Relaxed point defects in AgPS (Pnma)

Each is one defect in a periodic cell, named by the atoms that it adds and removes. Nearby atoms may have rearranged, and its site needn't be the most stable one. Unless it was free, the lattice is the bulk crystal's, which may come from another functional.

One interstitial C atom (Ag24CP24S24, charge +2), loosely relaxed in HSE06:
73
Lattice="0 0 -11.7556 -11.9916 0 0 0 10.6242 -5.8778" pbc="T T T"
S -7.867 8.091 -16.183
P -0.011 7.954 -15.417
Ag -4.245 7.945 -15.192
Ag -7.727 6.227 -14.239
P -0.004 6.197 -13.961
P -0.088 9.724 -13.969
Ag -7.88 9.233 -13.94
S -4.086 6.21 -13.271
S -4.17 9.733 -13.324
S -10.09 6.224 -13.179
S -10.116 2.688 -13.111
S -10.203 9.774 -13.114
P -5.94 2.772 -12.586
P -5.995 6.228 -12.51
P -6.025 9.709 -12.445
Ag -1.757 2.713 -12.294
Ag -1.827 9.771 -12.273
Ag -1.706 6.161 -12.248
Ag -10.546 0.889 -11.363
Ag -10.291 4.516 -11.253
P -5.714 0.905 -11.18
Ag -10.192 7.911 -11.238
P -5.947 4.471 -11.05
P -5.948 7.951 -11.003
C -7.193 0.911 -10.402
S -1.93 0.853 -10.446
S -1.894 4.401 -10.363
S -1.818 7.958 -10.404
S -7.863 4.311 -10.297
S -7.837 7.931 -10.189
S -8.511 0.9 -9.632
P -11.941 7.954 -9.554
P -0.095 0.879 -9.528
P -0.011 4.427 -9.542
Ag -4.134 7.767 -9.39
Ag -4.158 0.943 -9.27
Ag -4.239 4.527 -9.326
Ag -7.706 6.134 -8.364
Ag -7.783 9.703 -8.321
P -0.103 2.681 -8.088
P -11.989 6.21 -8.093
P -0.006 9.726 -8.092
Ag -7.924 3.132 -8.05
S -4.109 9.667 -7.552
S -4.18 2.701 -7.439
S -4.073 6.184 -7.371
S -10.079 6.195 -7.316
S -10.238 2.653 -7.196
S -10.118 9.729 -7.234
P -5.945 9.607 -6.72
P -6.039 2.692 -6.569
P -5.986 6.168 -6.62
Ag -1.836 2.605 -6.385
Ag -1.678 6.227 -6.364
Ag -1.769 9.627 -6.424
Ag -10.3 7.879 -5.382
Ag -10.226 0.865 -5.314
Ag -10.193 4.526 -5.349
P -6.013 0.894 -5.152
P -5.945 7.942 -5.165
P -5.958 4.454 -5.116
S -1.868 0.865 -4.475
S -1.821 4.407 -4.52
S -1.897 7.951 -4.474
S -7.886 0.884 -4.306
S -7.846 4.458 -4.301
P -11.975 0.874 -3.655
P -11.945 4.432 -3.67
Ag -4.229 0.909 -3.508
Ag -4.141 4.61 -3.507
Ag -7.784 2.641 -2.428
P -0.002 2.669 -2.216
S -4.092 2.698 -1.655

One interstitial C atom (Ag24CP24S24, charge +1, atomic moments summing to 0.6 μB), loosely relaxed in HSE06:
73
Lattice="0 0 -11.7556 -11.9916 0 0 0 10.6242 -5.8778" pbc="T T T"
S -7.837 7.971 -16.105
P -11.883 7.889 -15.464
Ag -4.214 7.943 -15.219
Ag -7.678 6.186 -14.208
Ag -7.733 9.678 -14.178
P -11.956 6.158 -14.014
P -11.881 9.619 -13.966
S -4.07 6.177 -13.295
S -10.065 6.188 -13.214
S -4.083 9.656 -13.245
S -10.19 2.668 -13.118
S -10.046 9.697 -13.076
Ag -1.952 3.037 -12.561
P -6.059 2.655 -12.517
P -5.967 6.192 -12.493
P -6 9.705 -12.471
Ag -1.689 6.305 -12.318
Ag -1.655 9.688 -12.301
Ag -10.114 0.774 -11.354
Ag -10.171 4.499 -11.257
Ag -10.217 7.846 -11.237
P -6.028 0.861 -11.072
P -5.947 4.419 -11.046
P -5.955 7.959 -11.014
C -1.262 0.642 -10.375
S -1.834 4.482 -10.418
S -1.859 7.954 -10.367
S -2.484 1.646 -10.279
S -7.888 0.874 -10.213
S -7.83 4.403 -10.218
S -7.851 7.931 -10.227
P -11.935 4.426 -9.583
P -11.965 7.946 -9.553
P -11.725 0.752 -9.536
Ag -4.227 4.51 -9.329
Ag -4.214 8.085 -9.306
Ag -4.625 0.709 -9.145
Ag -7.744 2.637 -8.302
Ag -7.743 6.158 -8.321
Ag -7.668 9.672 -8.347
P -11.982 2.62 -8.149
P -0.017 6.18 -8.097
P -11.981 9.74 -8.104
S -4.144 2.649 -7.47
S -4.116 6.229 -7.445
S -10.12 2.655 -7.295
S -10.116 6.168 -7.303
S -10.072 9.689 -7.349
S -4.016 9.747 -7.319
P -6.01 2.641 -6.596
P -6.006 6.189 -6.629
P -5.963 9.705 -6.634
Ag -1.765 2.616 -6.465
Ag -1.772 6.21 -6.404
Ag -1.569 9.829 -6.211
Ag -10.179 0.915 -5.363
Ag -10.171 4.414 -5.389
Ag -10.163 7.927 -5.425
P -5.957 4.436 -5.164
P -5.952 7.957 -5.166
P -5.953 0.864 -5.141
S -1.832 0.854 -4.552
S -1.833 4.401 -4.557
S -1.807 7.974 -4.468
S -7.838 0.874 -4.32
S -7.839 4.429 -4.338
P -11.955 0.873 -3.699
P -11.941 4.393 -3.729
Ag -4.166 0.705 -3.49
Ag -4.183 4.539 -3.519
Ag -7.854 2.648 -2.42
P -0.042 2.663 -2.26
S -4.243 2.631 -1.722

One interstitial C atom (Ag24CP24S24), loosely relaxed in HSE06:
73
Lattice="0 0 -11.7556 -11.9916 0 0 0 10.6242 -5.8778" pbc="T T T"
S -7.837 7.994 -16.087
P -11.894 7.84 -15.471
Ag -4.189 7.944 -15.246
Ag -7.68 6.189 -14.208
Ag -7.78 9.74 -14.17
P -11.94 6.129 -14.014
P -11.867 9.582 -13.982
S -4.073 6.194 -13.305
S -4.098 9.722 -13.328
S -10.055 6.135 -13.196
S -10.205 2.627 -13.097
S -10.053 9.654 -13.026
P -6.065 2.663 -12.524
P -5.965 6.204 -12.495
P -5.994 9.735 -12.507
Ag -1.968 2.938 -12.449
Ag -1.683 6.367 -12.351
Ag -1.687 9.713 -12.356
Ag -10.094 0.691 -11.369
Ag -10.18 4.448 -11.225
Ag -10.223 7.793 -11.219
P -6.008 0.887 -11.075
P -5.955 4.426 -11.05
P -5.946 7.984 -11.041
C -1.215 0.581 -10.388
S -1.839 4.612 -10.432
S -1.873 8.012 -10.385
S -7.876 0.892 -10.226
S -7.828 4.417 -10.201
S -7.837 7.96 -10.238
S -2.22 1.806 -10.029
P -11.969 4.417 -9.573
P -11.985 7.917 -9.561
P -11.687 0.697 -9.53
Ag -4.217 4.491 -9.339
Ag -4.222 8.119 -9.309
Ag -4.49 0.867 -9.227
Ag -7.641 9.716 -8.359
Ag -7.75 2.614 -8.292
Ag -7.789 6.196 -8.312
P -0.045 2.574 -8.206
P -0.021 6.154 -8.106
P 0 9.693 -8.118
S -4.145 6.239 -7.464
S -10.128 2.646 -7.355
S -4.11 2.694 -7.415
S -10.064 9.65 -7.393
S -10.137 6.145 -7.266
S -4 9.751 -7.31
P -6 2.656 -6.605
P -6.026 6.208 -6.63
P -5.946 9.729 -6.632
Ag -1.676 2.604 -6.415
Ag -1.792 6.157 -6.434
Ag -1.496 9.87 -6.211
Ag -10.236 0.974 -5.39
Ag -10.235 4.291 -5.398
Ag -10.161 7.933 -5.421
P -5.962 0.879 -5.156
P -5.99 4.447 -5.168
P -5.959 7.974 -5.167
S -1.861 0.838 -4.543
S -1.86 4.372 -4.53
S -1.804 7.873 -4.484
S -7.853 0.89 -4.348
S -7.875 4.445 -4.347
P -11.985 0.849 -3.687
P -11.971 4.346 -3.698
Ag -4.197 0.713 -3.475
Ag -4.221 4.54 -3.517
Ag -7.873 2.654 -2.426
P -0.07 2.621 -2.22
S -4.244 2.645 -1.72

One interstitial C atom (Ag24CP24S24, charge -1, atomic moments summing to 0.6 μB), relaxed in HSE06:
73
Lattice="0 0 -11.7556 -11.9916 0 0 0 10.6242 -5.8778" pbc="T T T"
S -7.917 7.814 -16.058
P -11.972 7.982 -15.413
Ag -4.244 8.136 -15.289
Ag -7.743 6.163 -14.081
Ag -7.807 9.47 -14.054
P -11.971 6.19 -13.951
P -0.046 9.75 -13.933
S -4.201 9.964 -13.456
S -4.027 6.389 -13.374
S -9.967 2.678 -13.204
S -10.11 6.221 -13.078
S -10.176 9.782 -13.069
P -5.51 2.849 -12.466
P -5.899 6.398 -12.52
P -6 9.835 -12.481
Ag -1.739 6.19 -12.262
Ag -1.92 9.73 -12.325
Ag -1.601 2.444 -12.161
P -6.848 0.822 -11.584
Ag -10.361 1.041 -11.26
C -5.479 1.708 -11.181
Ag -10.064 4.352 -11.196
Ag -10.343 8.023 -11.239
P -5.715 4.671 -11.125
P -5.911 8.082 -11.057
S -1.728 4.386 -10.389
S -7.86 7.8 -10.437
S -7.603 4.343 -10.323
S -1.909 7.939 -10.342
S -1.981 0.864 -10.172
S -8.183 0.569 -10.061
P -0.038 0.886 -9.516
P -11.865 4.419 -9.518
P -0.025 7.982 -9.515
Ag -4.449 1.698 -9.364
Ag -4.056 4.663 -9.301
Ag -4.257 8.133 -9.255
Ag -7.369 2.485 -8.544
Ag -7.747 6.058 -8.386
Ag -8.01 9.228 -8.402
P -11.97 6.191 -8.067
P -0.08 9.771 -8.075
P -11.908 2.668 -8.046
S -4.363 9.856 -7.366
S -9.977 2.668 -7.341
S -4.161 6.287 -7.348
S -4.035 2.805 -7.201
S -10.087 6.206 -7.239
S -10.209 9.768 -7.216
P -6.28 9.468 -6.701
P -6.068 6.12 -6.569
P -5.972 2.669 -6.528
Ag -1.748 6.222 -6.404
Ag -1.89 9.908 -6.379
Ag -1.612 2.6 -6.334
Ag -10.242 7.974 -5.355
Ag -10.103 1.027 -5.317
Ag -10.062 4.315 -5.327
P -6.047 7.877 -5.152
P -5.939 0.899 -5.094
P -5.97 4.399 -5.077
S -1.827 0.851 -4.473
S -1.737 4.441 -4.527
S -1.848 7.994 -4.522
S -7.796 0.78 -4.209
S -7.79 4.299 -4.136
P -11.928 0.877 -3.663
P -11.876 4.419 -3.648
Ag -4.119 4.635 -3.555
Ag -4.199 1.052 -3.368
Ag -7.389 2.331 -2.197
P -11.896 2.648 -2.172
S -3.695 2.944 -1.698

One interstitial C atom (Ag24CP24S24, charge -2), relaxed in HSE06:
73
Lattice="0 0 -11.7556 -11.9916 0 0 0 10.6242 -5.8778" pbc="T T T"
S -7.882 7.836 -16.03
P -11.949 7.993 -15.416
Ag -4.205 8.071 -15.277
Ag -7.712 6.148 -14.085
Ag -7.761 9.579 -14.087
P -11.955 6.198 -13.956
P -0.039 9.754 -13.931
S -4.184 9.937 -13.467
S -4.012 6.369 -13.344
S -10 2.683 -13.214
S -10.095 6.21 -13.082
S -10.169 9.772 -13.072
P -5.57 2.924 -12.459
P -5.887 6.395 -12.497
P -5.983 9.82 -12.489
Ag -1.714 6.206 -12.257
Ag -1.918 9.735 -12.321
Ag -1.633 2.429 -12.158
P -6.952 0.849 -11.712
Ag -10.379 1.059 -11.26
C -5.587 1.732 -11.235
Ag -10.031 4.336 -11.183
Ag -10.329 8.016 -11.238
P -5.687 4.703 -11.079
P -5.902 8.088 -11.058
S -1.709 4.392 -10.392
S -7.851 7.807 -10.435
S -7.589 4.359 -10.291
S -1.907 7.943 -10.331
S -2.009 0.863 -10.157
S -8.226 0.603 -10.074
P -0.058 0.89 -9.524
P -11.851 4.417 -9.513
P -0.019 7.989 -9.515
Ag -4.522 1.687 -9.434
Ag -4.021 4.683 -9.276
Ag -4.277 8.156 -9.229
Ag -7.348 2.441 -8.559
Ag -7.722 6.047 -8.363
Ag -7.938 9.182 -8.356
P -11.953 6.199 -8.068
P -0.074 9.778 -8.071
P -11.923 2.666 -8.044
S -9.994 2.666 -7.335
S -4.043 2.784 -7.252
S -4.14 6.305 -7.318
S -4.369 9.858 -7.335
S -10.077 6.227 -7.231
S -10.195 9.787 -7.236
P -6.047 6.055 -6.55
P -6.268 9.409 -6.595
P -5.968 2.627 -6.539
Ag -1.729 6.219 -6.408
Ag -1.923 9.923 -6.399
Ag -1.648 2.591 -6.342
Ag -10.1 1.015 -5.314
Ag -10.08 4.321 -5.339
Ag -10.186 8.021 -5.341
P -5.925 0.877 -5.107
P -5.956 4.343 -5.096
P -6.007 7.786 -5.132
S -1.847 0.853 -4.464
S -1.745 4.451 -4.536
S -1.819 8.003 -4.534
S -7.783 0.761 -4.235
S -7.799 4.328 -4.193
P -11.941 0.882 -3.669
P -11.887 4.419 -3.652
Ag -4.132 4.599 -3.546
Ag -4.252 1.074 -3.313
Ag -7.444 2.367 -2.241
P -11.923 2.653 -2.175
S -3.715 2.958 -1.675
